Relaxed structures from a DFT study of a vacancy of Si in HfSiO4 (I41/amd)

They can include metastable forms and reference structures, such as a clean host or a free molecule. Learned potentials proposed many of the starting structures, and made any amorphous part.

A periodic cell (Hf30O120Si29, charge -2, net moment 2 μB), relaxed in HSE06:
179
Lattice="9.8718 3.2906 8.9562 3.2906 -9.8718 -8.9562 -3.2906 9.8718 -8.9562" pbc="T T T"
O -0.019 0.435 -16.751
Si -0.007 1.642 -15.671
O 1.188 -1.65 -15.269
O 1.205 1.646 -14.595
Hf 3.3 1.622 -14.185
O 3.279 -0.423 -13.764
O 0.001 3.719 -13.105
Si 3.302 -1.641 -12.703
Hf -0.003 1.638 -12.69
O 2.06 -4.934 -12.255
O 2.068 1.652 -12.268
O 4.49 1.657 -12.256
O 2.076 -1.654 -11.624
O 4.479 -1.596 -11.592
Si 3.282 -4.936 -11.192
Si 3.276 1.657 -11.188
Hf -0.018 4.937 -11.203
O 0.002 0.431 -10.78
O 6.581 0.411 -10.816
O 6.587 2.845 -10.758
O -0.005 2.853 -10.779
O 3.288 -6.148 -10.113
O 3.301 -3.726 -10.111
O 3.266 0.447 -10.111
O 3.28 2.867 -10.108
Hf 3.293 -8.231 -9.704
Hf 3.306 -1.635 -9.716
Si -0.002 1.643 -9.703
Si 6.584 1.604 -9.71
Hf 3.288 4.958 -9.69
O 1.217 -1.641 -9.294
O 5.35 -1.649 -9.26
O -1.221 4.923 -9.301
O 1.2 4.943 -9.295
O 5.374 4.921 -9.289
O -1.255 8.238 -8.669
O 5.374 -4.985 -8.586
O 1.209 1.647 -8.626
O 5.367 1.617 -8.635
O 7.79 1.613 -8.625
Hf 3.308 -4.938 -8.214
Si 6.581 -1.659 -8.216
Hf 3.289 1.659 -8.207
Si -0.014 4.93 -8.218
Si 6.584 4.924 -8.21
O 3.288 -7.018 -7.792
O 3.285 -2.862 -7.791
O 3.284 -0.427 -7.796
O 3.285 3.73 -7.778
O 3.323 6.134 -7.812
O 6.585 -2.87 -7.128
O 6.579 -0.449 -7.125
O -0.005 3.715 -7.145
O 6.577 3.712 -7.137
O -0.033 6.133 -7.145
O 6.602 6.136 -7.135
Hf 0.111 8.223 -6.753
Hf 6.595 -4.947 -6.698
Si 3.292 -1.642 -6.726
Hf 6.578 1.633 -6.721
Hf 0.004 1.651 -6.715
Si 3.289 4.957 -6.703
O 2.005 8.207 -6.503
O 4.566 8.32 -6.353
O 2.122 -4.957 -6.322
O 4.526 -4.941 -6.289
O 8.64 1.64 -6.288
O 2.079 1.655 -6.307
O 4.5 1.657 -6.312
O 4.505 -1.65 -5.651
O 2.082 -1.633 -5.648
O 8.658 -1.647 -5.637
O 8.654 4.934 -5.636
O 2.065 4.952 -5.649
O 4.509 4.96 -5.641
Si 3.312 -4.942 -5.223
Hf 6.579 -1.649 -5.221
Si 9.872 1.642 -5.23
Si 3.292 1.673 -5.225
Hf 6.561 4.941 -5.215
Hf 0.009 4.959 -5.226
O 4.162 8.878 -5.231
O 6.588 -6.154 -4.803
O 6.585 -3.728 -4.797
O -0.002 0.44 -4.809
O 6.574 0.433 -4.808
O -0.008 2.864 -4.812
O 6.579 2.857 -4.809
O -0.006 7.006 -4.8
O 6.573 7.026 -4.827
O 3.294 -3.725 -4.163
O 3.296 0.435 -4.178
O 9.874 -3.71 -4.139
O 9.862 0.434 -4.141
O 3.288 2.862 -4.143
O 9.867 2.854 -4.147
O 3.262 7.009 -3.955
Hf 3.281 -1.633 -3.754
Si 6.568 8.243 -3.753
Si 6.578 -4.944 -3.724
Hf 9.862 -1.641 -3.722
Si 6.582 1.647 -3.731
Si -0.005 1.654 -3.735
Hf 3.282 5.101 -3.709
O 1.202 -1.627 -3.327
O 5.357 -1.643 -3.319
O 7.779 -1.643 -3.315
O 1.193 4.929 -3.311
O 5.38 4.937 -3.308
O 7.796 4.935 -3.306
O 5.358 -4.947 -2.66
O 1.201 1.649 -2.656
O 5.372 1.646 -2.656
O 7.797 1.651 -2.658
O 7.789 8.2 -2.671
O 7.791 -4.945 -2.65
O 5.389 8.283 -2.646
Hf 3.291 1.674 -2.272
Hf 3.285 8.151 -2.318
Hf 9.868 -4.942 -2.235
Si 6.566 -1.643 -2.226
Hf 9.877 1.64 -2.241
Si 6.582 4.931 -2.229
O 3.223 -2.857 -1.872
O 3.23 -0.42 -1.879
O 9.851 -2.861 -1.815
O 9.847 -0.439 -1.809
O 3.291 3.698 -1.789
O 3.295 6.126 -1.703
O 6.565 -2.876 -1.186
O 6.573 -0.416 -1.179
O 6.587 3.719 -1.15
O 6.574 6.14 -1.15
O 6.595 10.308 -1.161
Si 3.219 -1.634 -0.808
Hf 6.562 8.228 -0.757
Si 9.837 -1.654 -0.729
Hf 6.58 1.627 -0.734
Si 3.298 4.883 -0.702
O 11.084 -4.939 -0.333
O 2.07 1.649 -0.329
O 4.5 1.639 -0.335
O 8.667 1.659 -0.332
O 4.518 8.22 -0.308
O 4.463 -1.639 0.188
O 11.092 -1.649 0.313
O 8.661 4.928 0.331
O 8.66 -1.669 0.374
O 4.511 4.886 0.373
Si 3.288 1.645 0.74
Si 9.879 1.652 0.742
Hf 6.452 -1.641 0.85
Hf 6.584 4.925 0.76
Hf 6.592 11.509 0.765
O 6.6 0.458 1.148
O 6.576 2.859 1.198
O 6.588 7.004 1.173
O 6.579 9.429 1.164
O 3.275 0.442 1.814
O 9.894 0.44 1.814
O 3.302 2.849 1.831
O 9.876 2.862 1.821
Hf 9.945 -1.65 2.21
Si 6.583 8.221 2.243
Si 6.583 1.626 2.266
O 5.377 4.95 2.672
O 7.799 4.944 2.661
O 5.373 1.611 3.343
O 7.803 1.645 3.331
O 7.788 8.223 3.326
Hf 9.869 1.642 3.732
Si 6.591 4.949 3.742
O 9.997 -0.424 4.126
O 6.585 3.745 4.817
Hf 6.574 1.644 5.277
O 8.663 1.625 5.641
O 8.655 4.945 6.299
Si 9.871 1.645 6.719
O 9.851 2.863 7.787

A periodic cell (Hf30O120Si29, charge -1, net moment 3 μB), relaxed in HSE06:
179
Lattice="9.8718 3.2906 8.9562 3.2906 -9.8718 -8.9562 -3.2906 9.8718 -8.9562" pbc="T T T"
O -0.009 0.44 -16.755
Si 0.001 1.647 -15.674
O 1.208 -1.643 -15.263
O 1.213 1.65 -14.599
Hf 3.294 1.634 -14.183
O 3.299 -0.419 -13.746
O 0.016 3.716 -13.109
Si 3.307 -1.643 -12.691
Hf 0.002 1.639 -12.691
O 2.066 -4.933 -12.266
O 2.076 1.651 -12.272
O 4.5 1.688 -12.267
O 2.078 -1.646 -11.618
O 4.485 -1.643 -11.577
Si 3.283 -4.942 -11.198
Si 3.288 1.661 -11.196
Hf -0.003 4.93 -11.202
O 0.001 0.434 -10.782
O 6.593 0.448 -10.786
O -0.006 2.853 -10.784
O 6.587 2.88 -10.782
O 3.284 -6.15 -10.115
O 3.291 -3.73 -10.121
O 3.29 0.443 -10.123
O 3.283 2.865 -10.112
Hf 3.291 -8.231 -9.705
Hf 3.292 -1.642 -9.714
Si 0 1.645 -9.705
Si 6.591 1.663 -9.708
Hf 3.287 4.958 -9.697
O 1.215 -1.636 -9.292
O 5.366 -1.645 -9.275
O -1.217 4.931 -9.293
O 1.201 4.931 -9.299
O 5.374 4.939 -9.284
O -1.25 8.224 -8.66
O 5.376 -4.935 -8.641
O 1.212 1.645 -8.63
O 5.374 1.649 -8.639
O 7.796 1.655 -8.627
Hf 3.302 -4.937 -8.222
Si 6.582 -1.645 -8.205
Hf 3.293 1.649 -8.221
Si -0.005 4.933 -8.215
Si 6.586 4.937 -8.208
O 3.296 -7.012 -7.795
O 3.292 -2.862 -7.8
O 3.289 -0.435 -7.8
O 3.289 3.709 -7.78
O 3.279 6.115 -7.814
O 6.584 -2.859 -7.13
O 6.582 -0.433 -7.129
O 0.001 3.719 -7.141
O 6.578 3.721 -7.136
O -0.005 6.135 -7.135
O 6.615 6.14 -7.127
Hf 6.595 -4.935 -6.72
Si 3.292 -1.649 -6.726
Hf 6.59 1.643 -6.72
Hf 0.002 1.651 -6.719
Si 3.286 4.936 -6.715
Hf 0.126 8.227 -6.723
O 2.043 8.231 -6.416
O 2.122 -4.943 -6.306
O 4.53 -4.942 -6.31
O 2.079 1.628 -6.31
O 4.507 1.628 -6.313
O 8.653 1.645 -6.292
O 4.505 -1.653 -5.651
O 2.082 -1.65 -5.646
O 8.656 -1.637 -5.637
O 2.081 4.92 -5.628
O 4.499 4.929 -5.637
O 8.663 4.934 -5.639
Si 3.327 -4.947 -5.228
Hf 6.579 -1.645 -5.212
Si 3.294 1.611 -5.242
Si 9.884 1.649 -5.231
Hf 6.579 4.938 -5.225
Hf -0.005 4.953 -5.229
O 6.59 -6.145 -4.817
O 6.586 -3.724 -4.806
O -0.001 0.44 -4.813
O 6.579 0.434 -4.808
O -0.001 2.862 -4.815
O 6.581 2.855 -4.815
O 0.008 7.006 -4.792
O 6.582 7.015 -4.81
O 3.311 -3.734 -4.161
O 3.294 0.407 -4.164
O 3.291 2.813 -4.158
O 9.87 -3.689 -4.144
O 9.868 0.441 -4.141
O 9.872 2.859 -4.147
O 3.297 6.934 -3.929
O 3.297 9.527 -3.925
Si 6.585 -4.939 -3.732
Hf 3.287 -1.661 -3.745
Hf 9.858 -1.623 -3.72
Si 6.582 1.647 -3.733
Si -0.002 1.653 -3.737
Hf 3.283 4.862 -3.747
Si 6.566 8.226 -3.732
O 1.202 -1.651 -3.329
O 5.361 -1.648 -3.317
O 7.78 -1.639 -3.309
O 1.203 4.901 -3.314
O 5.372 4.905 -3.319
O 7.794 4.936 -3.319
O 5.367 -4.947 -2.664
O 7.798 -4.937 -2.657
O 1.211 1.647 -2.661
O 5.364 1.649 -2.665
O 7.794 1.654 -2.658
O 7.797 8.222 -2.67
O 5.384 8.225 -2.629
Hf 9.868 -4.906 -2.232
Si 6.566 -1.644 -2.217
Hf 3.292 1.622 -2.245
Hf 9.875 1.649 -2.241
Si 6.582 4.927 -2.241
Hf 3.283 8.23 -2.24
O 3.248 -2.867 -1.857
O 3.248 -0.441 -1.857
O 9.852 -2.842 -1.805
O 9.853 -0.426 -1.805
O 3.289 3.708 -1.831
O 3.302 6.139 -1.835
O 6.564 -2.874 -1.177
O 6.562 -0.414 -1.176
O 6.587 3.72 -1.16
O 6.582 6.143 -1.166
O 6.571 10.308 -1.172
Si 3.235 -1.654 -0.781
Si 3.298 4.924 -0.759
Hf 6.576 8.231 -0.754
Si 9.842 -1.634 -0.718
Hf 6.583 1.627 -0.742
O 11.085 -4.931 -0.335
O 2.076 1.644 -0.336
O 4.494 1.644 -0.345
O 8.665 1.656 -0.329
O 4.502 8.225 -0.322
O 4.463 -1.65 0.244
O 11.087 -1.639 0.328
O 4.506 4.932 0.32
O 8.662 4.936 0.329
O 8.644 -1.639 0.372
Si 3.29 1.648 0.742
Si 9.878 1.652 0.746
Hf 6.586 4.938 0.738
Hf 6.6 11.517 0.763
Hf 6.463 -1.643 0.886
O 6.573 0.472 1.142
O 6.577 2.879 1.177
O 6.579 7.017 1.162
O 6.571 9.437 1.158
O 3.288 0.449 1.823
O 9.905 0.447 1.826
O 3.297 2.867 1.811
O 9.869 2.865 1.822
Hf 9.937 -1.643 2.243
Si 6.578 1.651 2.241
Si 6.577 8.23 2.239
O 7.891 -1.645 2.461
O 5.374 4.964 2.652
O 7.797 4.963 2.653
O 5.375 1.667 3.329
O 7.791 1.659 3.319
O 7.787 8.232 3.317
Hf 9.868 1.645 3.73
Si 6.585 4.983 3.725
O 9.871 -0.435 4.145
O 6.586 3.777 4.805
Hf 6.576 1.728 5.212
O 8.658 1.679 5.634
O 8.658 4.952 6.297
Si 9.866 1.651 6.713
O 9.868 2.866 7.786

A periodic cell (Hf30O120Si29, charge -2, net moment 2 μB), relaxed in HSE06:
179
Lattice="9.8718 3.2906 8.9562 3.2906 -9.8718 -8.9562 -3.2906 9.8718 -8.9562" pbc="T T T"
O -0.001 0.441 -16.753
Si 0.008 1.648 -15.674
O 1.203 -1.651 -15.265
O 1.218 1.65 -14.598
Hf 3.311 1.635 -14.185
O 3.283 -0.422 -13.767
O 0.02 3.715 -13.115
Si 3.299 -1.64 -12.704
Hf 0.007 1.636 -12.694
O 2.064 -4.939 -12.269
O 2.071 1.65 -12.267
O 4.49 1.66 -12.268
O 2.072 -1.643 -11.628
O 4.473 -1.629 -11.593
Si 3.281 -4.943 -11.202
Si 3.287 1.657 -11.194
Hf -0.002 4.931 -11.204
O -0.001 0.432 -10.782
O -0.006 2.852 -10.786
O 6.577 0.478 -10.677
O 6.588 2.901 -10.743
O 3.289 -6.149 -10.117
O 3.287 -3.729 -10.128
O 3.287 0.448 -10.112
O 3.284 2.866 -10.115
Hf 3.287 -8.231 -9.706
Hf 3.313 -1.64 -9.722
Si -0.002 1.644 -9.707
Si 6.586 1.709 -9.66
Hf 3.292 4.958 -9.7
O 1.22 -1.636 -9.299
O 5.348 -1.629 -9.269
O -1.219 4.928 -9.299
O 1.201 4.931 -9.302
O 5.371 4.94 -9.281
O 5.378 -4.913 -8.652
O -1.251 8.227 -8.664
O 1.208 1.649 -8.631
O 5.367 1.697 -8.591
O 7.798 1.695 -8.585
Hf 3.305 -4.933 -8.227
Si 6.582 -1.631 -8.233
Hf 3.29 1.652 -8.213
Si -0.009 4.93 -8.221
Si 6.586 4.941 -8.211
O 3.304 -7.011 -7.795
O 3.285 -2.862 -7.801
O 3.28 -0.429 -7.794
O 3.28 3.71 -7.779
O 3.286 6.11 -7.82
O 6.587 -2.845 -7.142
O 6.581 -0.426 -7.134
O -0.003 3.716 -7.146
O 6.58 3.734 -7.124
O -0.015 6.131 -7.142
O 6.615 6.144 -7.13
Hf 6.599 -4.924 -6.735
Si 3.287 -1.648 -6.729
Hf -0.006 1.647 -6.72
Hf 6.586 1.649 -6.706
Si 3.285 4.937 -6.715
Hf 0.122 8.228 -6.738
O 2.025 8.189 -6.448
O 2.125 -4.946 -6.313
O 4.533 -4.939 -6.317
O 2.073 1.635 -6.307
O 4.501 1.631 -6.297
O 8.652 1.64 -6.277
O 4.502 -1.652 -5.656
O 2.079 -1.65 -5.646
O 8.656 -1.642 -5.641
O 2.077 4.918 -5.635
O 4.5 4.927 -5.64
O 8.668 4.934 -5.641
Si 3.329 -4.947 -5.234
Hf 6.578 -1.644 -5.229
Si 3.285 1.618 -5.235
Si 9.885 1.639 -5.224
Hf 6.579 4.941 -5.229
Hf -0.004 4.953 -5.233
O 6.585 -6.145 -4.821
O 6.586 -3.723 -4.817
O 0.003 0.438 -4.813
O 6.577 0.432 -4.803
O -0.007 2.859 -4.82
O 6.583 2.855 -4.81
O -0.002 7.002 -4.798
O 6.594 7.014 -4.817
O 3.315 -3.733 -4.168
O 9.867 -3.709 -4.16
O 3.287 0.411 -4.163
O 3.284 2.818 -4.151
O 9.871 0.43 -4.138
O 9.875 2.853 -4.145
O 3.291 6.921 -3.962
O 3.331 9.497 -4.008
Hf 3.284 -1.658 -3.751
Si 6.582 -4.938 -3.74
Hf 9.856 -1.647 -3.723
Si 6.583 1.646 -3.729
Si -0.002 1.651 -3.739
Hf 3.285 4.881 -3.737
Si 6.584 8.227 -3.743
O 1.208 -1.651 -3.324
O 5.359 -1.648 -3.323
O 7.778 -1.646 -3.316
O 1.197 4.897 -3.321
O 5.381 4.903 -3.324
O 7.8 4.934 -3.32
O 5.365 -4.944 -2.671
O 7.789 -4.932 -2.659
O 1.211 1.65 -2.664
O 5.363 1.651 -2.665
O 7.796 1.652 -2.657
O 7.812 8.224 -2.68
O 5.41 8.225 -2.638
Hf 3.294 8.354 -2.386
Hf 9.867 -4.947 -2.258
Si 6.565 -1.645 -2.225
Hf 3.289 1.636 -2.245
Hf 9.88 1.64 -2.239
Si 6.586 4.925 -2.243
O 3.244 -2.864 -1.863
O 3.24 -0.434 -1.864
O 3.3 6.164 -1.868
O 9.855 -2.856 -1.818
O 9.853 -0.437 -1.809
O 3.29 3.723 -1.827
O 6.559 -2.874 -1.182
O 6.565 -0.412 -1.188
O 6.588 3.717 -1.162
O 6.591 6.14 -1.169
O 6.574 10.31 -1.161
Si 3.229 -1.648 -0.791
Si 3.297 4.967 -0.779
Hf 6.56 8.227 -0.757
Si 9.845 -1.652 -0.729
Hf 6.584 1.624 -0.738
O 4.493 1.649 -0.35
O 11.091 -4.926 -0.328
O 2.075 1.651 -0.341
O 8.669 1.652 -0.33
O 4.52 8.242 -0.32
O 4.462 -1.64 0.222
O 11.09 -1.648 0.319
O 8.659 4.933 0.325
O 4.506 4.954 0.308
O 8.649 -1.653 0.363
Si 3.289 1.656 0.737
Si 9.887 1.652 0.741
Hf 6.582 4.931 0.74
Hf 6.597 11.514 0.771
Hf 6.46 -1.646 0.884
O 6.569 0.466 1.134
O 6.576 2.868 1.17
O 6.584 7.01 1.163
O 6.578 9.435 1.164
O 9.916 0.444 1.816
O 3.285 0.452 1.812
O 3.293 2.876 1.802
O 9.879 2.866 1.816
Hf 9.934 -1.639 2.233
Si 6.58 1.641 2.245
Si 6.579 8.223 2.237
O 7.892 -1.644 2.457
O 5.375 4.944 2.646
O 7.793 4.941 2.65
O 5.363 1.658 3.309
O 7.809 1.651 3.295
O 7.787 8.222 3.317
Hf 9.856 1.642 3.731
Si 6.583 4.932 3.734
O 9.893 -0.437 4.132
O 6.586 3.74 4.814
Hf 6.582 1.529 5.238
O 8.671 1.659 5.637
O 8.664 4.953 6.299
Si 9.871 1.648 6.717
O 9.869 2.866 7.786

A periodic cell (Hf30O120Si29, charge -3, net moment 1 μB), relaxed in HSE06:
179
Lattice="9.8718 3.2906 8.9562 3.2906 -9.8718 -8.9562 -3.2906 9.8718 -8.9562" pbc="T T T"
O -0.014 0.43 -16.796
Si 0 1.611 -15.684
O 1.226 -1.646 -15.249
O 1.212 1.617 -14.603
Hf 3.308 1.64 -14.175
O 3.298 -0.426 -13.758
O 0.001 3.717 -13.117
Si 3.3 -1.655 -12.7
Hf 0.006 1.637 -12.679
O 2.067 -4.915 -12.257
O 2.085 1.648 -12.272
O 4.512 1.646 -12.291
O 2.087 -1.65 -11.616
O 4.51 -1.651 -11.614
Si 3.294 -4.945 -11.215
Si 3.313 1.646 -11.207
Hf -0.014 4.935 -11.196
O 0.004 0.439 -10.786
O 6.617 0.438 -10.788
O 0.006 2.853 -10.782
O 6.497 2.86 -10.77
O 3.301 -6.165 -10.147
O 3.292 -3.739 -10.123
O 3.315 0.426 -10.139
O 3.311 2.857 -10.129
Hf 3.245 -8.21 -9.674
Hf 3.296 -1.648 -9.72
Si 0.007 1.647 -9.673
Si 6.575 1.648 -9.711
Hf 3.3 4.932 -9.721
O 1.217 -1.631 -9.295
O 5.369 -1.638 -9.29
O -1.198 4.943 -9.303
O 5.354 4.949 -9.272
O 1.222 4.961 -9.309
O 1.26 1.64 -8.668
O 5.368 -4.942 -8.63
O 5.369 1.614 -8.623
O 7.785 1.718 -8.64
O -1.183 8.253 -8.617
Hf 3.295 -4.944 -8.216
Si 6.576 -1.642 -8.205
Hf 3.268 1.639 -8.212
Si 0.009 4.939 -8.228
Si 6.547 4.961 -8.187
O 3.288 -7.001 -7.757
O 3.321 -2.87 -7.826
O 3.312 -0.447 -7.814
O 3.291 3.725 -7.801
O 3.304 6.15 -7.793
O 0.01 3.712 -7.195
O -0.001 6.153 -7.16
O 6.563 -2.857 -7.133
O 6.591 -0.429 -7.131
O 6.56 3.743 -7.119
O 6.551 6.166 -7.103
Hf 6.59 -4.932 -6.715
Si 3.315 -1.663 -6.743
Hf 6.6 1.658 -6.725
Si 3.298 4.934 -6.722
Hf -0.019 8.206 -6.709
Hf -0.001 1.699 -6.398
O 2.077 -4.927 -6.306
O 4.5 -4.923 -6.301
O 2.118 1.609 -6.303
O 8.635 1.646 -6.287
O 4.524 1.679 -6.284
O 2.084 8.24 -6.306
O 4.502 8.234 -6.306
O 2.09 -1.71 -5.704
O 4.51 -1.646 -5.659
O 8.641 -1.691 -5.607
O 2.099 4.947 -5.643
O 4.506 4.922 -5.638
O 8.659 4.916 -5.644
Si 9.869 1.638 -5.251
Si 3.286 -4.932 -5.226
Hf 6.558 -1.644 -5.203
Si 3.307 1.646 -5.213
Hf -0.001 4.834 -5.245
Hf 6.583 4.948 -5.21
Si 3.292 8.236 -5.225
O 0.037 2.94 -4.87
O 6.575 -6.145 -4.81
O 6.578 -3.726 -4.806
O 6.578 0.436 -4.803
O 6.579 2.867 -4.796
O 0.013 7.021 -4.819
O 6.581 7.033 -4.796
O -0.031 0.371 -4.748
O 3.264 -3.724 -4.15
O 9.865 0.433 -4.151
O 9.873 2.848 -4.151
O 3.297 7.019 -4.152
O 9.903 -3.737 -4.121
O 3.36 0.437 -4.144
O 3.242 2.842 -4.114
O 3.31 9.443 -4.146
Si 6.59 -4.938 -3.728
Hf 9.88 -1.652 -3.724
Hf 3.161 -1.623 -3.739
Si 6.579 1.647 -3.731
Hf 3.276 4.937 -3.736
Si 6.579 8.254 -3.717
O 1.185 -1.277 -3.457
O 5.353 -1.645 -3.325
O 7.788 -1.647 -3.302
O 5.366 4.938 -3.32
O 7.79 4.943 -3.318
O 1.23 4.958 -3.305
O 5.365 -4.937 -2.667
O 7.794 1.643 -2.657
O 5.359 8.231 -2.658
O 7.8 8.229 -2.664
O 7.794 -4.931 -2.65
O 5.371 1.647 -2.649
O 1.175 1.191 -2.529
Hf 9.955 -4.966 -2.244
Si 6.557 -1.644 -2.247
Hf 3.288 1.618 -2.221
Hf 9.876 1.654 -2.249
Si 6.577 4.95 -2.233
Hf 3.309 8.236 -2.235
O 9.897 -2.861 -1.823
O 3.243 -2.848 -1.847
O 3.345 -0.429 -1.809
O 9.867 -0.429 -1.813
O 3.279 3.717 -1.824
O 3.294 6.145 -1.823
O 0.151 -0.325 -1.305
O 6.571 -2.854 -1.165
O 6.577 -0.433 -1.168
O 6.57 3.714 -1.184
O 6.566 6.147 -1.161
O 6.565 10.256 -1.02
Si 3.293 -1.653 -0.756
Hf 6.585 1.653 -0.751
Si 9.876 -1.65 -0.747
Si 3.295 4.931 -0.748
Hf 6.583 8.343 -0.725
O 11.06 -4.872 -0.279
O 4.503 1.646 -0.332
O 2.086 1.708 -0.319
O 8.665 1.666 -0.338
O 4.489 8.217 -0.323
O 4.515 -1.675 0.315
O 8.66 -1.659 0.324
O 11.089 -1.658 0.328
O 4.5 4.926 0.332
O 8.635 4.927 0.298
Hf 6.6 11.421 0.564
Hf 6.574 -1.649 0.737
Si 9.877 1.675 0.748
Hf 6.618 4.958 0.73
Si 3.292 1.655 0.753
O 6.565 0.43 1.134
O 6.566 2.855 1.146
O 6.575 7.007 1.184
O 6.571 9.438 1.267
O 3.3 0.435 1.819
O 9.872 0.415 1.77
O 3.301 2.862 1.834
O 9.881 2.861 1.839
Hf 9.868 -1.625 2.248
Si 6.565 1.638 2.218
Si 6.567 8.194 2.277
O 7.76 4.922 2.654
O 5.351 4.965 2.667
O 5.361 1.642 3.295
O 7.781 1.591 3.27
O 7.775 8.198 3.347
Hf 9.875 1.663 3.696
Si 6.568 4.94 3.74
O 9.864 -0.418 4.154
O 6.51 3.722 4.794
Hf 6.671 1.671 5.217
O 8.647 2.012 5.556
Si 9.804 3.261 5.913
O 8.657 4.538 6.417

A periodic cell (Hf30O120Si29, charge -4), relaxed in HSE06:
179
Lattice="9.8718 3.2906 8.9562 3.2906 -9.8718 -8.9562 -3.2906 9.8718 -8.9562" pbc="T T T"
O -0.006 0.438 -16.753
Si 0 1.646 -15.674
O 1.194 -1.636 -15.279
O 1.21 1.657 -14.598
Hf 3.31 1.633 -14.188
O 3.246 -0.411 -13.758
O -0.005 3.722 -13.11
Si 3.274 -1.641 -12.714
Hf 0 1.646 -12.695
O 2.067 -4.943 -12.268
O 2.062 1.662 -12.263
O 4.48 1.67 -12.271
O 2.059 -1.64 -11.63
O 4.454 -1.64 -11.61
Si 3.282 -4.938 -11.195
Si 3.281 1.662 -11.193
Hf -0.01 4.942 -11.202
O 0.007 0.436 -10.782
O -0.007 2.857 -10.782
O 6.585 0.441 -10.716
O 6.591 2.885 -10.731
O 3.297 -6.154 -10.122
O 3.288 -3.727 -10.119
O 3.28 0.449 -10.116
O 3.285 2.869 -10.113
Hf 3.291 -8.226 -9.707
Hf 3.333 -1.642 -9.717
Si 0 1.646 -9.707
Si 6.591 1.652 -9.683
Hf 3.288 4.979 -9.697
O 1.223 -1.638 -9.301
O -1.223 4.931 -9.301
O 1.198 4.927 -9.298
O 5.373 4.935 -9.295
O 5.316 -1.64 -9.223
O -1.239 8.237 -8.683
O 5.361 -4.948 -8.598
O 1.211 1.654 -8.632
O 5.372 1.662 -8.604
O 7.801 1.659 -8.598
Hf 3.269 -4.93 -8.198
Si 6.581 -1.644 -8.241
Hf 3.296 1.656 -8.212
Si -0.015 4.927 -8.221
Si 6.584 4.928 -8.219
O 3.296 -7.018 -7.796
O 3.271 -2.856 -7.789
O 3.267 -0.419 -7.785
O 3.287 3.705 -7.784
O 3.286 6.101 -7.804
O -0.015 3.709 -7.152
O 6.582 -2.853 -7.13
O 6.58 -0.436 -7.13
O 6.589 3.714 -7.147
O -0.023 6.126 -7.143
O 6.598 6.127 -7.14
Hf 0.107 8.229 -6.76
Hf 6.58 -4.927 -6.718
Si 3.283 -1.639 -6.723
Hf 0 1.646 -6.719
Hf 6.583 1.639 -6.718
Si 3.287 4.921 -6.7
O 1.967 8.228 -6.368
O 4.614 8.227 -6.368
O 2.097 -4.944 -6.323
O 4.515 -4.934 -6.288
O 4.5 1.643 -6.298
O 8.647 1.645 -6.288
O 2.076 1.651 -6.304
O 4.501 -1.648 -5.653
O 8.661 -1.641 -5.653
O 2.057 4.892 -5.656
O 4.517 4.892 -5.655
O 2.079 -1.637 -5.638
O 8.662 4.926 -5.641
Si 3.283 -4.939 -5.236
Hf 6.581 -1.644 -5.229
Si 9.88 1.65 -5.236
Si 3.287 1.654 -5.222
Hf 0.013 4.956 -5.226
Hf 6.562 4.95 -5.232
O 6.574 -6.146 -4.82
O 6.584 -3.724 -4.805
O 0.011 0.436 -4.816
O 6.578 0.435 -4.805
O -0.011 2.857 -4.816
O 6.589 2.858 -4.82
O -0.045 7.001 -4.803
O 6.626 6.994 -4.802
O 3.293 -3.726 -4.16
O 9.871 -3.711 -4.17
O 3.292 0.422 -4.17
O 9.869 0.437 -4.16
O 9.877 2.861 -4.154
O 3.282 2.84 -4.135
O 3.29 6.904 -4.09
O 3.291 9.551 -4.09
Si 6.597 8.224 -3.758
Si 6.576 -4.943 -3.735
Hf 3.298 -1.643 -3.74
Hf 9.864 -1.646 -3.74
Si 0 1.646 -3.74
Si 6.586 1.654 -3.735
Hf 3.289 5.044 -3.698
O 1.223 -1.636 -3.311
O 5.373 -1.645 -3.328
O 7.789 -1.644 -3.328
O 1.19 4.92 -3.318
O 5.392 4.913 -3.315
O 7.81 4.921 -3.306
O 5.356 -4.959 -2.673
O 7.793 -4.955 -2.669
O 1.208 1.641 -2.661
O 5.37 1.666 -2.669
O 7.806 1.67 -2.673
O 5.417 8.223 -2.654
O 7.813 8.223 -2.674
Hf 3.291 8.228 -2.638
Hf 9.867 -4.956 -2.26
Hf 3.296 1.668 -2.26
Si 6.581 -1.644 -2.217
Hf 9.882 1.641 -2.246
Si 6.591 4.921 -2.237
O 3.275 -2.854 -1.854
O 9.885 -2.864 -1.86
O 3.278 -0.424 -1.86
O 9.888 -0.435 -1.854
O 3.281 3.698 -1.775
O 3.287 6.142 -1.76
O 6.577 -2.909 -1.235
O 6.586 -0.38 -1.235
O 6.587 3.714 -1.157
O 6.592 6.135 -1.16
O 6.583 10.31 -1.163
Si 9.878 -1.654 -0.775
Si 3.285 -1.635 -0.775
Hf 6.539 8.225 -0.761
Hf 6.584 1.604 -0.741
Si 3.281 4.931 -0.727
O 11.091 -4.929 -0.336
O 2.072 1.64 -0.336
O 4.499 1.648 -0.339
O 8.674 1.657 -0.342
O 4.556 8.223 -0.267
O 11.11 -1.654 0.273
O 4.496 -1.641 0.258
O 8.666 -1.648 0.258
O 8.661 4.929 0.324
O 4.5 4.921 0.352
Si 3.287 1.655 0.737
Si 9.887 1.656 0.735
Hf 6.576 4.927 0.744
Hf 6.603 11.513 0.758
Hf 6.581 -1.644 1.136
O 6.586 0.483 1.152
O 6.585 2.878 1.172
O 6.605 7.003 1.171
O 6.601 9.439 1.167
O 3.273 0.457 1.816
O 9.895 0.457 1.813
O 3.282 2.87 1.81
O 9.887 2.875 1.805
Hf 9.765 -1.646 2.196
Si 6.589 8.223 2.233
Si 6.585 1.662 2.256
O 5.372 4.94 2.658
O 7.796 4.932 2.652
O 5.355 1.691 3.301
O 7.815 1.691 3.3
O 7.793 8.22 3.318
Hf 9.858 1.627 3.73
Si 6.585 4.929 3.734
O 9.917 -0.418 4.153
O 6.59 3.743 4.821
Hf 6.582 1.539 5.259
O 8.682 1.663 5.639
O 8.664 4.943 6.295
Si 9.881 1.649 6.718
O 9.866 2.865 7.79
